Relaxed structures from a DFT study of CH adsorbed on Ru(0001) precovered with 3.9 CO per nm²

They can include metastable forms and reference structures, such as a clean host or a free molecule. Learned potentials proposed many of the starting structures, and made any amorphous part.

A slab (C5HO4Ru64), relaxed in rev-vdW-DF2 with the first 32 atoms held:
74
Lattice="10.8425 0 0 -5.4212 9.3898 0 0 0 22.5" pbc="T T F"
Ru 0 1.565 6
Ru 2.711 1.565 6
Ru 5.421 1.565 6
Ru 8.132 1.565 6
Ru -1.355 3.912 6
Ru 1.355 3.912 6
Ru 4.066 3.912 6
Ru 6.777 3.912 6
Ru -2.711 6.26 6
Ru 0 6.26 6
Ru 2.711 6.26 6
Ru 5.421 6.26 6
Ru -4.066 8.607 6
Ru -1.355 8.607 6
Ru 1.355 8.607 6
Ru 4.066 8.607 6
Ru 1.355 0.783 8.138
Ru 4.066 0.783 8.138
Ru 6.777 0.783 8.138
Ru 9.487 0.783 8.138
Ru 0 3.13 8.138
Ru 2.711 3.13 8.138
Ru 5.421 3.13 8.138
Ru 8.132 3.13 8.138
Ru -1.355 5.477 8.138
Ru 1.355 5.477 8.138
Ru 4.066 5.477 8.138
Ru 6.777 5.477 8.138
Ru -2.711 7.825 8.138
Ru 0 7.825 8.138
Ru 2.711 7.825 8.138
Ru 5.421 7.825 8.138
Ru -1.336 3.915 10.249
Ru -4.045 8.612 10.249
Ru 8.134 1.549 10.266
Ru 0.011 1.562 10.276
Ru 2.702 1.569 10.262
Ru 5.446 1.563 10.252
Ru 1.361 3.894 10.261
Ru 4.067 3.902 10.274
Ru 6.778 3.912 10.266
Ru -2.709 6.254 10.28
Ru 0.006 6.262 10.274
Ru 2.725 6.268 10.254
Ru 5.427 6.253 10.265
Ru -1.342 8.601 10.277
Ru 1.363 8.602 10.264
Ru 4.058 8.609 10.268
Ru 1.347 0.802 12.322
Ru 9.534 0.807 12.312
Ru 0.015 3.104 12.32
Ru 2.718 3.132 12.318
Ru 5.434 3.133 12.326
Ru -1.355 5.513 12.328
Ru 4.074 5.479 12.324
Ru 6.776 5.474 12.318
Ru -2.677 7.8 12.33
Ru 4.039 0.805 12.439
Ru 6.773 0.863 12.394
Ru 1.362 5.433 12.441
Ru -0.063 7.784 12.397
Ru 2.778 7.777 12.395
Ru 8.14 3.126 12.458
Ru 5.421 7.834 12.454
C 1.385 8.622 13.542
C 3.937 0.837 14.327
C 8.14 3.148 14.349
C 1.335 5.341 14.329
C 5.437 7.835 14.346
H 1.364 8.619 14.648
O 3.894 0.842 15.484
O 8.132 3.155 15.506
O 1.316 5.306 15.487
O 5.436 7.831 15.504

A slab (C5HO4Ru64), relaxed in rev-vdW-DF2 with the first 32 atoms held:
74
Lattice="10.8425 0 0 -5.4212 9.3898 0 0 0 22.5" pbc="T T F"
Ru 0 1.565 6
Ru 2.711 1.565 6
Ru 5.421 1.565 6
Ru 8.132 1.565 6
Ru -1.355 3.912 6
Ru 1.355 3.912 6
Ru 4.066 3.912 6
Ru 6.777 3.912 6
Ru -2.711 6.26 6
Ru 0 6.26 6
Ru 2.711 6.26 6
Ru 5.421 6.26 6
Ru -4.066 8.607 6
Ru -1.355 8.607 6
Ru 1.355 8.607 6
Ru 4.066 8.607 6
Ru 1.355 0.783 8.138
Ru 4.066 0.783 8.138
Ru 6.777 0.783 8.138
Ru 9.487 0.783 8.138
Ru 0 3.13 8.138
Ru 2.711 3.13 8.138
Ru 5.421 3.13 8.138
Ru 8.132 3.13 8.138
Ru -1.355 5.477 8.138
Ru 1.355 5.477 8.138
Ru 4.066 5.477 8.138
Ru 6.777 5.477 8.138
Ru -2.711 7.825 8.138
Ru 0 7.825 8.138
Ru 2.711 7.825 8.138
Ru 5.421 7.825 8.138
Ru 1.376 3.909 10.25
Ru 0.01 1.565 10.258
Ru 2.698 1.565 10.263
Ru 5.44 1.561 10.282
Ru 8.142 1.553 10.253
Ru -1.348 3.917 10.253
Ru 4.074 3.9 10.266
Ru 6.773 3.919 10.26
Ru -2.703 6.247 10.264
Ru 0.001 6.258 10.283
Ru 2.702 6.267 10.264
Ru 5.443 6.263 10.255
Ru -4.06 8.612 10.268
Ru -1.335 8.607 10.255
Ru 1.363 8.608 10.279
Ru 4.064 8.602 10.289
Ru 1.354 0.779 12.32
Ru 4.045 0.816 12.315
Ru 9.53 0.786 12.319
Ru 2.738 3.108 12.321
Ru 5.411 3.092 12.324
Ru -1.328 5.504 12.329
Ru 1.355 5.455 12.317
Ru 6.78 5.479 12.319
Ru 5.398 7.852 12.326
Ru 6.774 0.866 12.396
Ru 0.035 3.14 12.442
Ru 8.107 3.135 12.448
Ru -0.066 7.771 12.396
Ru 2.795 7.79 12.394
Ru 4.07 5.485 12.453
Ru -2.699 7.826 12.457
C 1.36 8.606 13.531
C 0.257 3.155 14.321
C 7.91 3.226 14.327
C 4.098 5.418 14.342
C -2.791 7.833 14.345
H 1.358 8.602 14.637
O 0.382 3.163 15.472
O 7.797 3.283 15.478
O 4.111 5.381 15.499
O -2.843 7.835 15.502

A slab (C5HO4Ru64), relaxed in rev-vdW-DF2 with the first 32 atoms held:
74
Lattice="10.8425 0 0 -5.4212 9.3898 0 0 0 22.5" pbc="T T F"
Ru 0 1.565 6
Ru 2.711 1.565 6
Ru 5.421 1.565 6
Ru 8.132 1.565 6
Ru -1.355 3.912 6
Ru 1.355 3.912 6
Ru 4.066 3.912 6
Ru 6.777 3.912 6
Ru -2.711 6.26 6
Ru 0 6.26 6
Ru 2.711 6.26 6
Ru 5.421 6.26 6
Ru -4.066 8.607 6
Ru -1.355 8.607 6
Ru 1.355 8.607 6
Ru 4.066 8.607 6
Ru 1.355 0.783 8.138
Ru 4.066 0.783 8.138
Ru 6.777 0.783 8.138
Ru 9.487 0.783 8.138
Ru 0 3.13 8.138
Ru 2.711 3.13 8.138
Ru 5.421 3.13 8.138
Ru 8.132 3.13 8.138
Ru -1.355 5.477 8.138
Ru 1.355 5.477 8.138
Ru 4.066 5.477 8.138
Ru 6.777 5.477 8.138
Ru -2.711 7.825 8.138
Ru 0 7.825 8.138
Ru 2.711 7.825 8.138
Ru 5.421 7.825 8.138
Ru 0.016 1.559 10.285
Ru 2.705 1.578 10.262
Ru 5.438 1.561 10.26
Ru 8.139 1.558 10.296
Ru -1.338 3.908 10.252
Ru 1.359 3.896 10.251
Ru 4.064 3.906 10.262
Ru 6.788 3.914 10.277
Ru -2.711 6.267 10.261
Ru 0.012 6.27 10.257
Ru 2.725 6.268 10.256
Ru 5.427 6.253 10.265
Ru -4.042 8.613 10.255
Ru -1.339 8.593 10.271
Ru 1.358 8.596 10.266
Ru 4.055 8.612 10.261
Ru 1.354 0.805 12.323
Ru 9.528 0.82 12.323
Ru 0.004 3.104 12.324
Ru 2.716 3.136 12.316
Ru 5.451 3.139 12.331
Ru 8.129 3.105 12.332
Ru 4.082 5.479 12.322
Ru 6.76 5.464 12.314
Ru -2.684 7.828 12.323
Ru 4.039 0.806 12.438
Ru 6.783 0.888 12.398
Ru 1.384 5.441 12.426
Ru -1.374 5.494 12.446
Ru -0.047 7.805 12.403
Ru 2.78 7.788 12.396
Ru 5.423 7.835 12.452
C 1.394 8.64 13.546
C 3.947 0.857 14.327
C 1.582 5.371 14.308
C -1.611 5.511 14.324
C 5.492 7.833 14.342
H 1.373 8.639 14.652
O 3.909 0.877 15.485
O 1.689 5.349 15.461
O -1.743 5.528 15.474
O 5.529 7.825 15.499

A slab (C5HO4Ru64), relaxed in rev-vdW-DF2 with the first 32 atoms held:
74
Lattice="10.8425 0 0 -5.4212 9.3898 0 0 0 22.5" pbc="T T F"
Ru 0 1.565 6
Ru 2.711 1.565 6
Ru 5.421 1.565 6
Ru 8.132 1.565 6
Ru -1.355 3.912 6
Ru 1.355 3.912 6
Ru 4.066 3.912 6
Ru 6.777 3.912 6
Ru -2.711 6.26 6
Ru 0 6.26 6
Ru 2.711 6.26 6
Ru 5.421 6.26 6
Ru -4.066 8.607 6
Ru -1.355 8.607 6
Ru 1.355 8.607 6
Ru 4.066 8.607 6
Ru 1.355 0.783 8.138
Ru 4.066 0.783 8.138
Ru 6.777 0.783 8.138
Ru 9.487 0.783 8.138
Ru 0 3.13 8.138
Ru 2.711 3.13 8.138
Ru 5.421 3.13 8.138
Ru 8.132 3.13 8.138
Ru -1.355 5.477 8.138
Ru 1.355 5.477 8.138
Ru 4.066 5.477 8.138
Ru 6.777 5.477 8.138
Ru -2.711 7.825 8.138
Ru 0 7.825 8.138
Ru 2.711 7.825 8.138
Ru 5.421 7.825 8.138
Ru 1.363 8.603 10.235
Ru 0.023 1.568 10.264
Ru 2.7 1.571 10.26
Ru 5.436 1.555 10.277
Ru 8.13 1.558 10.273
Ru -1.346 3.907 10.255
Ru 1.363 3.891 10.264
Ru 4.073 3.905 10.254
Ru 6.782 3.898 10.266
Ru -2.696 6.262 10.266
Ru 0.005 6.265 10.273
Ru 2.715 6.265 10.278
Ru 5.419 6.261 10.264
Ru -4.056 8.605 10.254
Ru -1.34 8.599 10.277
Ru 4.064 8.601 10.278
Ru 1.359 0.773 12.322
Ru 0.002 3.128 12.321
Ru 2.721 3.13 12.322
Ru 5.436 3.112 12.33
Ru 8.125 3.116 12.328
Ru -1.346 5.49 12.328
Ru 4.061 5.492 12.328
Ru -2.687 7.821 12.33
Ru 5.405 7.822 12.328
Ru 4.031 0.802 12.437
Ru 9.53 0.806 12.437
Ru 6.78 0.871 12.401
Ru 1.357 5.428 12.437
Ru 6.78 5.476 12.43
Ru -0.075 7.777 12.401
Ru 2.789 7.779 12.401
C 1.358 8.605 13.536
C 3.957 0.829 14.33
C 9.596 0.856 14.329
C 1.36 5.328 14.328
C 6.79 5.489 14.323
H 1.349 8.61 14.642
O 3.934 0.831 15.487
O 9.618 0.874 15.486
O 1.363 5.285 15.485
O 6.799 5.497 15.481
